Relaxed structures from a DFT study of these cases:
- Mg on Ga's site with added H near the interface of amorphous SiO2 on amorphous InGaZnO4 (model 2)
- Mg on Ga's site near the interface of amorphous SiO2 on amorphous InGaZnO4 (model 2)

They can include metastable forms and reference structures, such as a clean host or a free molecule. Learned potentials proposed many of the starting structures, and made any amorphous part.

A periodic cell (Ga19In20MgO150Si35Zn20, charge +1), relaxed in r2SCAN:
245
Lattice="11 0 0 0 11 0 0 0 26.7144" pbc="T T T"
In 8.376 5.748 0.079
In 10.993 9.026 0.092
Zn 9.021 1.156 0.235
O 6.985 1.435 0.166
O 3.52 9.039 0.165
Zn 10.727 3.511 0.608
O 7.238 3.929 0.551
O 6.701 6.887 0.761
O 6.796 9.463 0.921
Zn 5.886 0.145 0.954
O 9.734 10.553 1.043
Ga 2.552 10.503 1.121
Zn 2.657 7.55 1.248
O 9.736 7.837 1.345
Zn 2.357 2.532 1.705
O 3.947 6.223 1.709
O 4.237 0.031 1.809
O 9.548 2.404 1.805
O 1.448 9.168 1.84
O 1.027 4.051 2.011
O 9.075 5.321 2.094
O 1.637 0.832 2.201
In 8.459 9.216 2.301
Zn 10.693 6.552 2.369
Zn 10.564 0.721 2.459
In 7.884 3.415 2.586
In 5.711 6.636 2.605
O 1.481 6.822 2.938
O 3.503 3.284 2.999
In 2.817 5.218 3.186
O 6.612 1.978 3.398
O 7.459 7.61 3.476
Ga 4.574 10.217 3.461
O 6.743 5.041 3.641
O 8.943 10.82 3.571
Ga 1.632 8.565 3.662
O 3.535 8.723 3.74
In 0.043 3.583 3.772
Ga 8.487 5.957 3.842
O 6.378 10.145 3.771
Zn 4.81 2.348 4.007
O 0.132 1.603 4.241
Zn 1.922 0.827 4.302
O 9.136 4.039 4.4
O 10.062 6.711 4.431
O 3.876 0.573 4.512
Ga 7.342 0.638 4.47
O 4.415 6.206 4.451
O 0.888 9.987 4.641
O 1.525 4.623 5.051
Zn 6.895 8.623 5.143
Zn 10.084 0.029 5.167
Ga 5.737 5.102 5.329
Ga 3.707 7.651 5.505
O 4.58 3.585 5.605
O 1.787 7.743 5.557
O 8.664 1.3 5.694
O 5.047 8.937 5.984
Ga 2.756 3.596 6.076
In 0.221 6.311 6.14
O 6.641 6.677 6.146
O 8.339 9.532 6.087
O 6.216 0.899 6.207
O 2.295 1.792 6.192
In 9.03 3.254 6.414
O 7.044 4.177 6.391
Ga 1.081 9.449 6.483
In 4.353 10.959 6.502
O 10.984 10.966 6.933
O 9.53 5.304 7.123
O 3.966 6.631 7.115
Zn 6.114 2.647 7.192
O 2.692 9.844 7.248
Zn 7.892 0.37 7.323
Ga 0.871 1.502 7.381
O 10.85 3.018 7.441
Ga 7.707 5.742 7.379
Zn 5.586 7.688 7.528
O 10.855 8.302 7.45
Ga 9.03 8.802 7.599
O 2.767 4.05 7.846
O 7.956 2.265 8.138
O 1.048 6.078 8.191
Ga 2.923 5.874 8.407
O 8.141 7.401 8.382
O 4.411 0.553 8.55
Zn -0.001 4.494 8.731
Zn 3.396 2.459 8.795
O 8.373 10.124 8.778
O 5.322 2.967 8.885
O 1.709 1.484 9.034
O 5.407 8.735 9.049
O 7.194 5.177 9.095
Ga 0.642 7.816 9.246
In 3.511 9.677 9.181
O 2.556 7.759 9.572
Ga 8.564 2.728 9.822
Ga 8.664 6.143 9.848
Mg 5.58 4.575 10.03
O 3.815 5.511 10.015
O 0.507 9.598 10.005
Zn 9.829 10.595 10.02
O 9.971 1.543 10.075
O 9.495 4.374 10.183
O 10.284 7.079 10.227
In 7.014 8.911 10.322
In 5.269 1.264 10.414
Ga 0.701 2.062 10.458
O 3.75 2.689 10.747
O 1.08 3.881 10.738
O 3.51 10.646 11.037
O 7.299 2.178 11.079
Ga 3.617 7.102 11.173
O 7.857 7.114 11.211
O 6.11 10.595 11.33
Ga 2.849 4.144 11.453
O 8.731 9.752 11.501
In 1.562 10.154 11.724
O 5.259 7.859 11.828
Zn 10.606 4.679 11.928
O 0.897 1.138 12.01
O 5.731 4.754 11.979
O 2.848 5.817 12.342
In 9.634 7.977 12.27
O 2.689 8.362 12.3
In 7.641 0.42 12.444
Zn 6.86 3.422 12.739
O 10.792 6.348 12.811
In 6.665 6.408 12.816
In 4.397 9.663 12.757
O 2.766 3.411 13.207
Zn 1.462 7.099 13.263
O 0.302 9.109 13.294
O 6.208 1.8 13.479
O 8.153 4.725 13.497
O 10.43 3.483 13.59
O 9.021 0.727 13.829
In 1.108 2.143 13.776
O 8.148 7.604 13.84
O 2.418 10.602 13.77
In 3.539 5.062 14.216
O 5.591 10.463 14.211
O 5.295 6.279 14.469
Si 1.147 9.908 14.475
Si 9.236 4.09 14.557
Si 5.626 0.983 14.768
O 0.196 0.117 15.016
Si 9.556 0.007 15.141
O 2.233 6.51 15.087
O 4.178 1.56 15.228
O 9.013 9.508 15.321
O 8.346 3.021 15.402
Si 8.19 8.131 15.374
O 1.722 2.658 15.602
O 9.893 5.013 15.744
O 4.053 8.287 15.674
O 1.473 8.933 15.711
Si 5.325 7.287 15.767
O 6.637 8.19 15.854
O 6.616 1.168 16.049
Si 3.206 2.474 16.117
O 3.953 4.019 16.145
Si 2.546 7.783 16.062
O 9.198 0.79 16.498
Si 8.009 1.874 16.488
O 8.916 7.24 16.488
O 5.125 6.271 17.016
Si 9.433 5.836 17.072
Si 4.686 4.781 17.442
O 3.11 1.967 17.628
O 2.521 7.531 17.642
O 5.941 3.912 17.878
O 8.26 5.082 17.895
O 8 2.446 17.996
O 10.58 6.166 18.167
O 0.726 0.789 18.409
Si 7.428 3.853 18.522
O 3.638 4.826 18.645
Si 1.999 1.776 18.779
Si 2.57 7.919 19.212
O 1.383 3.187 19.267
O 9.866 9.772 19.276
O 2.99 9.453 19.479
Si 10.845 0.057 19.574
Si 10.857 6.544 19.728
O 1.127 7.533 19.808
O 2.899 1.084 19.938
O 3.648 7.035 20.011
O 7.394 3.883 20.134
Si 3.797 5.444 20.146
O 9.911 1.133 20.371
O 9.681 7.418 20.446
O 0.122 5.145 20.526
Si 2.56 10.619 20.528
Si 9.29 8.982 20.619
O 0.962 10.533 20.64
Si 1.256 3.989 20.668
O 5.259 5.226 20.724
O 2.657 4.73 21.032
O 7.698 9.042 20.99
Si 6.501 4.448 21.367
Si 9.394 0.581 21.815
O 0.993 2.863 21.803
O 7.772 0.53 21.934
O 9.824 9.969 21.856
O 3.196 10.52 21.984
Si 7.238 10.003 22.245
O 5.884 3.245 22.256
O 7.34 5.482 22.254
O 5.646 9.871 22.339
O 10.046 1.506 22.966
Si 4.399 10.615 23.031
Si 0.467 2.257 23.194
O 4.883 1.103 23.416
O 9.608 4.959 23.416
O 8.842 7.386 23.401
Si 8.257 5.867 23.523
Si 5.316 2.635 23.618
O 7.83 9.707 23.738
O 1.389 1.208 24.047
O 3.959 3.371 24.194
O 0.478 3.469 24.254
O 0.927 6.004 24.299
Si 8.868 8.653 24.407
O 3.879 9.912 24.386
Si 10.771 4.883 24.507
O 6.465 2.822 24.764
O 3.208 7.345 24.826
O 7.534 5.62 24.921
O 10.293 9.19 24.882
Si 2.045 6.37 25.408
Si 3.995 8.656 25.382
O 5.578 8.318 25.472
Si 1.207 1.26 25.668
Si 3.463 3.523 25.722
O 8.164 8.151 25.818
O 2.745 4.955 25.934
O 10.223 4.904 26.059
O 10.786 1.819 26.218
O 2.382 2.356 26.272
O 1.528 10.806 26.299
Si 6.363 2.895 26.379
O 1.292 7.145 26.617
Si 6.736 8.23 26.562
O 4.758 3.168 26.684

A periodic cell (Ga19In20MgO150Si35Zn20, charge +1), relaxed in r2SCAN:
245
Lattice="11 0 0 0 11 0 0 0 26.7144" pbc="T T T"
In 8.34 5.763 0.065
In 10.946 9.052 0.101
Zn 8.986 1.172 0.239
O 6.941 1.449 0.176
O 3.502 9.083 0.151
O 7.2 3.943 0.543
Zn 10.689 3.529 0.589
O 6.667 6.895 0.751
Zn 5.831 0.134 0.914
O 6.757 9.469 0.912
O 9.688 10.575 1.047
Ga 2.506 10.538 1.113
Zn 2.635 7.586 1.226
O 9.695 7.868 1.363
Zn 2.302 2.557 1.678
O 3.915 6.252 1.697
O 4.193 0.079 1.799
O 9.52 2.436 1.807
O 1.422 9.187 1.826
O 0.986 4.093 1.993
O 9.03 5.345 2.085
O 1.586 0.864 2.187
In 8.423 9.264 2.305
Zn 10.661 6.571 2.353
Zn 10.526 0.738 2.461
In 7.85 3.441 2.574
In 5.676 6.662 2.594
O 1.439 6.838 2.945
O 3.443 3.315 2.977
In 2.772 5.246 3.158
O 6.592 2.024 3.445
Ga 4.522 10.239 3.442
O 7.412 7.636 3.478
O 6.714 5.068 3.649
Ga 1.603 8.585 3.642
O 8.87 10.847 3.613
In 0.005 3.591 3.739
O 3.509 8.728 3.718
Ga 8.454 5.997 3.826
O 6.32 10.168 3.753
Zn 4.751 2.338 3.894
Zn 1.849 0.821 4.274
O 0.073 1.634 4.272
O 9.104 4.067 4.382
O 4.378 6.204 4.442
O 10.025 6.725 4.442
O 3.809 0.601 4.492
Ga 7.309 0.643 4.477
O 0.878 9.998 4.627
O 1.482 4.62 5.064
Zn 6.837 8.648 5.128
Zn 10.021 0.104 5.191
Ga 5.72 5.147 5.325
Ga 3.669 7.652 5.487
O 4.553 3.572 5.57
O 1.756 7.753 5.555
O 8.552 1.344 5.816
O 4.993 8.941 5.968
Ga 2.703 3.59 6.071
In 0.199 6.325 6.131
O 8.241 9.522 6.133
O 6.131 0.824 6.193
O 6.611 6.665 6.189
O 2.227 1.8 6.256
In 8.972 3.294 6.361
O 6.99 4.157 6.435
Ga 1.026 9.446 6.461
In 4.249 10.941 6.467
Zn 5.812 2.641 6.844
O 10.916 10.926 6.94
O 9.487 5.297 7.148
O 3.951 6.649 7.091
Zn 7.74 0.277 7.314
O 2.628 9.854 7.261
Ga 0.768 1.465 7.407
Ga 7.653 5.734 7.446
O 10.817 8.275 7.447
O 10.697 2.954 7.518
Zn 5.539 7.731 7.537
Ga 8.992 8.798 7.62
O 2.924 4.042 7.831
O 1.059 6.032 8.165
Ga 2.946 5.878 8.4
O 8.104 7.397 8.421
O 4.324 0.684 8.494
O 7.705 2.289 8.475
Zn 3.224 2.361 8.729
Zn 10.904 4.527 8.677
O 6.266 2.574 8.773
O 8.341 10.132 8.797
O 5.4 8.855 9.019
O 1.582 1.403 9.072
O 7.223 5.146 9.182
Ga 0.64 7.821 9.235
In 3.466 9.712 9.172
O 2.544 7.77 9.539
O 3.957 5.603 9.948
Ga 8.683 6.163 9.882
O 0.49 9.6 10.005
O 9.928 1.538 10.132
Ga 8.596 2.791 10.08
Mg 5.619 4.463 10.117
Zn 9.794 10.58 10.051
O 10.306 7.072 10.221
O 9.565 4.402 10.255
In 5.294 1.207 10.366
O 4.161 2.97 10.402
In 6.985 8.895 10.365
Ga 0.65 2.062 10.494
O 1.188 3.836 10.771
O 3.526 10.709 11.013
Ga 3.677 7.107 11.138
O 7.893 7.119 11.248
O 7.333 2.227 11.278
Ga 2.983 4.089 11.402
O 6.123 10.617 11.356
O 8.711 9.748 11.533
In 1.575 10.153 11.706
O 5.314 7.895 11.805
Zn 10.743 4.742 11.949
O 0.939 1.14 12.031
O 5.708 4.767 12.096
O 2.908 5.784 12.278
In 9.683 7.994 12.293
O 2.736 8.361 12.255
In 7.627 0.405 12.544
In 6.727 6.425 12.85
In 4.41 9.682 12.763
Zn 6.859 3.438 12.879
O 10.847 6.384 12.86
O 2.939 3.341 13.126
Zn 1.554 7.062 13.246
O 0.333 9.168 13.255
O 6.215 1.807 13.581
O 10.48 3.502 13.586
O 8.184 4.746 13.553
In 1.19 2.197 13.751
O 2.493 10.574 13.753
O 9.086 0.69 13.855
O 8.191 7.643 13.863
In 3.697 5.028 14.124
O 5.659 10.446 14.212
O 5.369 6.324 14.483
Si 1.204 9.902 14.455
Si 9.287 4.084 14.575
Si 5.66 0.946 14.84
O 0.282 0.107 15.046
O 2.371 6.466 15.041
Si 9.642 10.997 15.173
O 4.204 1.479 15.315
O 8.391 2.991 15.395
Si 8.249 8.141 15.406
O 9.104 9.497 15.382
O 1.79 2.707 15.568
O 1.515 8.863 15.641
O 4.11 8.301 15.709
O 9.946 4.974 15.784
Si 5.388 7.31 15.797
O 6.699 8.216 15.898
Si 2.606 7.743 16.032
O 6.679 1.12 16.1
Si 3.251 2.483 16.127
O 4.049 4.002 16.108
O 9.277 0.795 16.521
Si 8.07 1.858 16.504
O 8.958 7.21 16.494
O 5.193 6.265 17.022
Si 9.472 5.815 17.094
Si 4.738 4.772 17.425
O 3.107 2.022 17.645
O 2.525 7.51 17.615
O 5.978 3.896 17.893
O 8.291 5.076 17.918
O 8.055 2.444 18.006
O 10.612 6.156 18.189
O 0.724 0.811 18.394
Si 7.464 3.84 18.538
O 3.657 4.825 18.601
Si 1.989 1.802 18.78
Si 2.585 7.922 19.18
O 1.363 3.205 19.273
O 9.849 9.793 19.261
O 3.003 9.46 19.44
Si 10.841 0.07 19.553
Si 10.879 6.563 19.742
O 1.149 7.552 19.801
O 2.885 1.093 19.932
O 3.668 7.038 19.972
Si 3.816 5.445 20.101
O 7.421 3.861 20.151
O 9.921 1.151 20.359
O 9.7 7.442 20.448
Si 2.558 10.615 20.497
O 0.143 5.177 20.561
Si 9.291 9.002 20.613
O 0.96 10.517 20.602
Si 1.269 4.011 20.673
O 5.283 5.224 20.665
O 2.686 4.735 21.003
O 7.7 9.054 20.985
Si 6.503 4.452 21.354
Si 9.392 0.603 21.799
O 1.011 2.888 21.812
O 9.825 9.993 21.847
O 7.77 0.547 21.916
O 3.187 10.505 21.956
O 7.322 5.502 22.24
Si 7.235 10.021 22.233
O 5.861 3.271 22.254
O 5.643 9.892 22.324
O 10.033 1.539 22.947
Si 4.384 10.626 23.006
Si 0.455 2.283 23.189
O 4.848 1.123 23.384
O 9.582 4.972 23.408
O 8.819 7.399 23.397
Si 8.233 5.882 23.513
Si 5.284 2.651 23.607
O 7.82 9.727 23.73
O 1.365 1.227 24.043
O 3.928 3.385 24.186
O 0.457 3.492 24.254
O 0.897 6.029 24.292
Si 8.849 8.666 24.403
O 3.867 9.932 24.367
Si 10.745 4.904 24.499
O 6.428 2.823 24.761
O 3.172 7.373 24.825
O 7.502 5.629 24.907
O 10.271 9.198 24.883
Si 2.011 6.395 25.405
Si 3.969 8.682 25.371
O 5.549 8.328 25.461
Si 1.169 1.279 25.661
Si 3.429 3.544 25.711
O 8.136 8.159 25.811
O 2.716 4.978 25.923
O 10.191 4.928 26.05
O 10.747 1.839 26.208
O 2.343 2.38 26.264
O 1.489 10.826 26.288
Si 6.324 2.905 26.375
O 1.258 7.161 26.617
Si 6.706 8.238 26.552
O 4.72 3.187 26.678

A periodic cell (Ga19In20MgO150Si35Zn20, charge +1), relaxed in r2SCAN:
245
Lattice="11 0 0 0 11 0 0 0 26.7144" pbc="T T T"
In 8.306 5.663 0.044
O 6.93 1.333 0.148
O 1.31 6.96 0.05
In 10.987 9.039 0.069
O 3.525 9.09 0.147
Zn 8.929 1.057 0.208
O 7.195 3.857 0.526
Zn 10.592 3.381 0.571
O 6.723 6.878 0.718
O 6.816 9.43 0.951
O 9.723 10.503 1.004
Zn 5.872 0.087 1.089
Ga 2.513 10.527 1.099
Zn 2.737 7.624 1.285
O 9.846 7.758 1.308
Zn 2.212 2.617 1.624
Zn 0.006 6.233 1.704
O 4.01 6.294 1.729
O 9.43 2.324 1.754
O 1.453 9.15 1.816
O 4.168 0.05 1.855
O 0.844 4.143 1.929
O 9.081 5.308 2.035
O 1.524 0.878 2.076
In 8.57 9.152 2.266
Zn 10.457 0.737 2.46
In 7.893 3.461 2.61
In 5.794 6.71 2.594
O 3.385 3.345 2.888
O 1.431 6.747 2.972
O 6.554 2.013 3.328
In 2.925 5.309 3.258
O 7.513 7.678 3.47
Ga 4.46 10.265 3.537
O 8.875 10.801 3.543
O 6.818 5.125 3.626
Ga 1.489 8.493 3.647
Zn 4.73 2.396 3.845
In 0.152 3.634 3.836
Ga 8.649 6.042 3.77
O 3.417 8.768 3.762
O 6.264 10.205 3.785
Zn 1.818 0.695 4.069
O 0.17 1.651 4.291
Ga 7.293 0.672 4.405
O 9.222 4.094 4.382
O 4.478 6.339 4.44
O 3.704 0.677 4.504
O 10.005 6.854 4.65
O 0.805 9.97 4.581
O 1.634 4.616 5.114
Zn 6.856 8.695 5.13
Zn 10.002 0.084 5.157
Ga 5.79 5.209 5.286
O 4.586 3.689 5.391
Ga 3.678 7.777 5.477
O 8.552 1.354 5.638
O 1.735 7.806 5.605
O 4.975 9.087 5.997
Ga 2.891 3.663 6.128
O 6.079 0.987 6.203
In 0.207 6.319 6.209
O 6.618 6.764 6.206
O 8.223 9.611 6.168
O 7.057 4.254 6.33
In 8.975 3.264 6.381
In 4.217 0.149 6.521
Ga 1.04 9.469 6.452
O 2.479 1.933 6.673
O 10.941 10.963 6.897
Zn 6.008 2.752 7.066
O 3.917 6.774 7.054
Zn 7.748 0.419 7.309
O 9.478 5.307 7.253
O 2.599 10.045 7.294
Ga 0.79 1.473 7.433
O 10.793 2.995 7.41
Ga 7.638 5.75 7.427
Zn 5.534 7.797 7.521
O 10.783 8.329 7.516
Ga 8.935 8.834 7.635
O 3.4 4.138 7.955
O 1.174 5.763 8.034
O 7.808 2.319 8.095
O 4.878 3.98 8.128
Ga 2.922 6.249 8.47
O 8.044 7.433 8.468
O 4.42 0.759 8.664
Zn 10.838 4.515 8.68
Zn 3.097 2.281 8.812
O 8.269 10.145 8.835
O 5.324 8.777 9.109
O 1.388 1.434 9.203
O 7.205 5.073 9.154
In 3.485 9.762 9.18
O 2.312 7.935 9.342
Ga 0.469 8.092 9.306
Ga 8.264 2.968 9.755
O 4.082 5.959 9.889
Ga 8.637 6.16 9.864
Mg 5.444 4.481 10.086
O 0.263 9.758 10.148
O 9.475 4.427 10.214
O 10.271 7.098 10.235
Zn 9.568 10.744 10.164
O 9.57 1.682 10.337
In 6.98 8.903 10.325
O 3.9 3.009 10.522
In 5.119 1.281 10.626
Ga 0.351 2.064 10.583
O 6.718 2.772 10.788
O 0.986 3.803 10.869
O 3.476 10.716 11.085
Ga 3.769 7.063 11.298
O 7.829 7.077 11.263
O 6.11 10.638 11.37
Ga 2.708 3.946 11.567
O 8.625 9.677 11.613
In 1.507 10.205 11.735
Zn 10.543 4.726 11.943
O 5.31 7.924 12.025
O 0.828 1.16 12.109
O 2.822 5.711 12.242
O 2.663 8.315 12.168
O 5.456 4.854 12.342
In 9.662 7.956 12.291
Zn 6.775 3.458 12.705
In 4.314 9.648 12.831
O 10.766 6.339 12.897
In 6.734 6.449 12.934
In 7.477 10.995 12.851
Zn 1.508 6.967 13.221
O 2.822 3.316 13.29
O 0.305 9.138 13.274
O 6.232 1.801 13.471
O 8.122 4.733 13.469
O 10.381 3.487 13.609
O 2.49 10.49 13.787
O 9.04 0.654 13.881
In 1.056 2.209 13.854
O 8.178 7.702 13.932
In 3.865 5.029 14.022
O 5.685 10.496 14.197
Si 1.175 9.845 14.479
Si 9.194 4.106 14.556
O 5.448 6.356 14.605
Si 5.647 1.035 14.799
O 2.445 6.469 14.963
O 0.276 0.084 15.054
Si 9.641 0.013 15.214
O 4.194 1.563 15.241
O 8.286 3.047 15.392
Si 8.232 8.173 15.486
O 9.079 9.536 15.482
O 1.712 2.62 15.683
O 9.854 5.016 15.744
O 4.102 8.338 15.727
O 1.478 8.813 15.667
Si 5.39 7.358 15.887
Si 2.609 7.709 16.008
O 6.689 8.287 15.998
O 6.665 1.148 16.056
Si 3.225 2.52 16.123
O 4.003 4.047 16.101
O 9.292 0.885 16.514
Si 8.042 1.898 16.498
O 8.94 7.237 16.565
Si 9.449 5.816 17.102
O 5.15 6.316 17.107
Si 4.705 4.795 17.428
O 3.189 2.018 17.641
O 2.525 7.43 17.586
O 5.966 3.919 17.842
O 8.283 5.076 17.941
O 8.012 2.446 18.006
O 10.633 6.11 18.161
O 0.783 0.786 18.366
Si 7.429 3.846 18.533
O 3.656 4.79 18.632
Si 2.05 1.776 18.759
Si 2.596 7.877 19.144
O 9.898 9.769 19.216
O 1.412 3.169 19.268
O 3.006 9.423 19.368
Si 10.888 0.048 19.521
Si 10.894 6.521 19.716
O 1.167 7.505 19.777
O 2.942 1.05 19.904
O 3.684 7.02 19.96
O 7.379 3.834 20.139
Si 3.815 5.429 20.125
O 9.956 1.13 20.313
O 9.72 7.415 20.406
O 0.14 5.13 20.531
Si 2.597 10.57 20.453
Si 9.325 8.98 20.566
O 0.999 10.498 20.578
Si 1.279 3.978 20.663
O 5.269 5.21 20.72
O 7.736 9.026 20.94
O 2.673 4.733 21.021
Si 6.497 4.417 21.37
Si 9.406 0.583 21.747
O 7.784 0.516 21.849
O 1.02 2.856 21.799
O 9.856 9.977 21.794
O 3.245 10.426 21.898
O 7.361 5.45 22.227
Si 7.277 9.986 22.198
O 5.873 3.22 22.258
O 5.692 9.811 22.32
O 10.026 1.52 22.905
Si 4.418 10.542 22.977
Si 0.454 2.243 23.169
O 4.883 1.039 23.358
O 9.627 4.972 23.417
O 8.82 7.383 23.362
Si 8.261 5.862 23.497
Si 5.306 2.567 23.601
O 7.9 9.733 23.688
O 1.351 1.165 24.008
O 3.938 3.28 24.177
O 0.461 3.441 24.248
O 3.858 9.834 24.312
O 0.946 5.968 24.373
Si 8.894 8.647 24.373
Si 10.772 4.859 24.52
O 6.445 2.75 24.756
O 10.346 9.12 24.834
O 7.512 5.61 24.878
O 3.19 7.305 24.93
Si 3.996 8.646 25.383
Si 2.07 6.279 25.494
O 5.582 8.33 25.472
Si 1.148 1.2 25.626
Si 3.451 3.419 25.706
O 8.173 8.188 25.784
O 2.786 4.866 25.955
O 10.2 4.866 26.067
O 10.713 1.737 26.158
O 2.317 2.3 26.236
O 1.497 10.749 26.246
Si 6.334 2.795 26.375
Si 6.758 8.242 26.547
O 4.725 3.038 26.672

A periodic cell (Ga19In20MgO150Si35Zn20, net moment 1 μB), relaxed in r2SCAN:
245
Lattice="11 0 0 0 11 0 0 0 26.7144" pbc="T T T"
In 8.373 5.789 0.109
In 10.968 9.018 0.09
O 3.492 9.067 0.147
Zn 9 1.132 0.239
O 6.969 1.441 0.154
O 7.217 3.947 0.531
Zn 10.683 3.501 0.62
O 6.679 6.923 0.755
O 6.779 9.5 0.909
O 9.715 10.524 1.021
Zn 5.905 0.206 1.093
Ga 2.521 10.525 1.119
Zn 2.635 7.579 1.253
O 9.69 7.78 1.303
Zn 2.304 2.545 1.718
O 3.909 6.242 1.698
O 4.198 0.045 1.828
O 9.505 2.391 1.799
O 1.421 9.173 1.832
O 0.969 4.074 2.028
O 9.031 5.301 2.118
O 1.595 0.844 2.175
In 8.437 9.191 2.283
Zn 10.656 6.541 2.388
Zn 10.533 0.7 2.455
In 7.834 3.399 2.571
In 5.677 6.631 2.595
O 3.503 3.322 2.933
O 1.435 6.84 2.978
In 2.772 5.229 3.175
O 6.556 1.916 3.297
O 7.418 7.585 3.486
Ga 4.508 10.24 3.49
O 6.681 5.017 3.643
O 8.891 10.754 3.575
Ga 1.587 8.594 3.665
O 3.486 8.732 3.75
O 6.312 10.111 3.719
In 10.974 3.591 3.786
Ga 8.43 5.928 3.866
Zn 4.766 2.339 3.967
O 0.091 1.618 4.231
Zn 1.87 0.841 4.299
Ga 7.314 0.602 4.425
O 9.056 4.028 4.418
O 4.369 6.226 4.433
O 10.007 6.697 4.44
O 3.808 0.596 4.536
O 0.876 10.014 4.646
O 1.462 4.639 5.051
Zn 6.808 8.631 5.118
Zn 10.059 0.078 5.163
Ga 5.663 5.101 5.32
O 4.502 3.598 5.544
Ga 3.671 7.679 5.481
O 1.741 7.801 5.608
O 8.6 1.282 5.674
O 6.178 0.855 6.049
O 4.996 8.944 6.024
Ga 2.704 3.624 6.082
In 0.176 6.324 6.123
O 2.219 1.841 6.237
O 6.586 6.62 6.174
O 8.189 9.493 6.159
In 8.93 3.177 6.423
O 6.923 4.125 6.43
Ga 1.052 9.481 6.498
In 4.335 0.047 6.559
O 10.932 10.945 6.963
Zn 6.013 2.574 7.09
O 9.423 5.241 7.129
O 3.889 6.695 7.082
Zn 7.741 0.289 7.301
O 2.638 10.028 7.327
Ga 0.818 1.472 7.411
Ga 7.593 5.646 7.437
O 10.758 8.301 7.434
O 10.742 2.951 7.487
Zn 5.546 7.67 7.531
Ga 8.918 8.724 7.619
O 2.766 4.209 7.812
O 7.831 2.201 8.15
O 4.66 1.798 8.21
O 0.93 6.059 8.151
Ga 2.854 6.008 8.415
O 8.045 7.292 8.416
Zn 10.816 4.53 8.604
O 5.264 10.651 8.557
O 8.281 10.026 8.828
Zn 3.073 2.691 8.874
O 1.579 1.487 9.118
In 3.52 9.467 9.137
O 7.116 4.998 9.191
Ga 0.514 7.813 9.2
O 5.294 8.269 9.307
O 2.394 7.72 9.441
Ga 8.43 2.756 9.791
O 3.94 5.677 9.932
Ga 8.597 6.09 9.884
O 0.396 9.582 10.02
Zn 9.733 10.58 10.018
In 5.153 1.123 10.249
O 9.787 1.533 10.243
O 9.486 4.35 10.183
O 10.205 7.062 10.222
Mg 5.514 4.554 10.285
In 6.976 8.892 10.372
Ga 0.526 2.061 10.511
O 4.122 3.026 10.542
O 1.118 3.816 10.842
O 3.498 10.715 10.847
O 7.097 2.268 11.026
Ga 3.78 7.08 11.178
O 7.834 7.065 11.258
O 6.061 10.594 11.386
Ga 2.872 4.049 11.518
O 8.673 9.734 11.547
In 1.573 10.176 11.623
Zn 10.641 4.732 11.905
O 0.935 1.146 12.035
O 5.322 7.868 12.026
O 2.749 8.383 12.106
In 9.673 7.974 12.248
O 5.597 4.819 12.265
O 2.901 5.789 12.289
In 7.627 0.468 12.414
In 4.416 9.708 12.742
Zn 6.821 3.434 12.79
O 10.832 6.365 12.827
In 6.75 6.452 12.945
O 2.881 3.369 13.243
Zn 1.545 7.08 13.173
O 0.381 9.11 13.227
O 6.271 1.798 13.543
O 8.175 4.737 13.471
O 10.449 3.503 13.592
O 2.52 10.556 13.68
O 9.056 0.723 13.782
In 1.138 2.201 13.779
O 8.244 7.638 13.908
In 3.777 5.079 14.103
O 5.6 10.464 14.249
Si 1.228 9.903 14.399
Si 9.253 4.109 14.545
O 5.437 6.315 14.607
Si 5.677 0.97 14.818
O 0.283 0.127 14.93
O 2.405 6.546 14.98
Si 9.639 0.047 15.094
O 4.245 1.579 15.284
O 8.329 3.054 15.376
Si 8.285 8.181 15.434
O 9.105 9.557 15.371
O 1.752 2.636 15.622
O 1.56 8.941 15.644
O 9.893 5.025 15.746
O 4.149 8.329 15.767
Si 5.422 7.338 15.882
Si 2.626 7.786 16.014
O 6.742 8.237 15.958
O 6.697 1.13 16.084
Si 3.247 2.519 16.12
O 3.999 4.066 16.122
O 9.323 0.881 16.436
Si 8.074 1.896 16.473
O 9.024 7.286 16.539
Si 9.465 5.844 17.086
O 5.194 6.307 17.12
Si 4.724 4.795 17.441
O 3.155 2.044 17.646
O 2.5 7.502 17.591
O 5.969 3.896 17.86
O 8.26 5.118 17.892
O 8.071 2.476 17.98
O 10.619 6.108 18.19
O 0.759 0.819 18.384
Si 7.453 3.864 18.513
O 3.664 4.81 18.638
Si 2.029 1.809 18.77
Si 2.582 7.915 19.156
O 9.881 9.797 19.24
O 1.397 3.203 19.285
O 3.002 9.454 19.408
Si 10.872 0.076 19.54
Si 10.884 6.544 19.735
O 1.151 7.538 19.787
O 2.922 1.084 19.917
O 3.668 7.044 19.959
O 7.405 3.884 20.127
Si 3.821 5.455 20.125
O 9.944 1.154 20.342
O 9.706 7.439 20.421
Si 2.583 10.609 20.479
O 0.15 5.166 20.566
Si 9.311 9.005 20.588
O 0.985 10.525 20.594
Si 1.284 4.006 20.686
O 5.285 5.252 20.703
O 2.688 4.751 21.029
O 7.72 9.06 20.958
Si 6.505 4.448 21.36
Si 9.411 0.602 21.781
O 1.028 2.878 21.817
O 9.847 9.993 21.82
O 7.788 0.547 21.883
O 3.221 10.485 21.93
O 5.859 3.25 22.234
Si 7.258 10.021 22.216
O 7.338 5.467 22.266
O 5.668 9.879 22.319
O 10.046 1.532 22.933
Si 4.404 10.607 23.001
Si 0.469 2.272 23.197
O 4.868 1.105 23.373
O 9.602 4.976 23.424
O 8.804 7.398 23.382
Si 8.246 5.874 23.537
Si 5.296 2.635 23.603
O 7.862 9.744 23.704
O 1.374 1.212 24.044
O 3.939 3.362 24.181
O 0.464 3.48 24.256
O 0.916 6.01 24.304
O 3.864 9.909 24.346
Si 8.861 8.663 24.395
Si 10.759 4.892 24.523
O 6.45 2.822 24.742
O 3.19 7.357 24.821
O 7.536 5.638 24.939
O 10.3 9.156 24.862
Si 2.036 6.377 25.413
Si 3.972 8.675 25.374
O 5.555 8.338 25.46
Si 1.185 1.264 25.669
Si 3.448 3.52 25.714
O 8.131 8.193 25.797
O 2.743 4.959 25.92
O 10.207 4.909 26.07
O 10.761 1.822 26.207
O 2.358 2.366 26.261
O 1.509 10.808 26.281
Si 6.354 2.899 26.364
O 1.281 7.143 26.621
Si 6.71 8.269 26.556
O 4.748 3.167 26.661
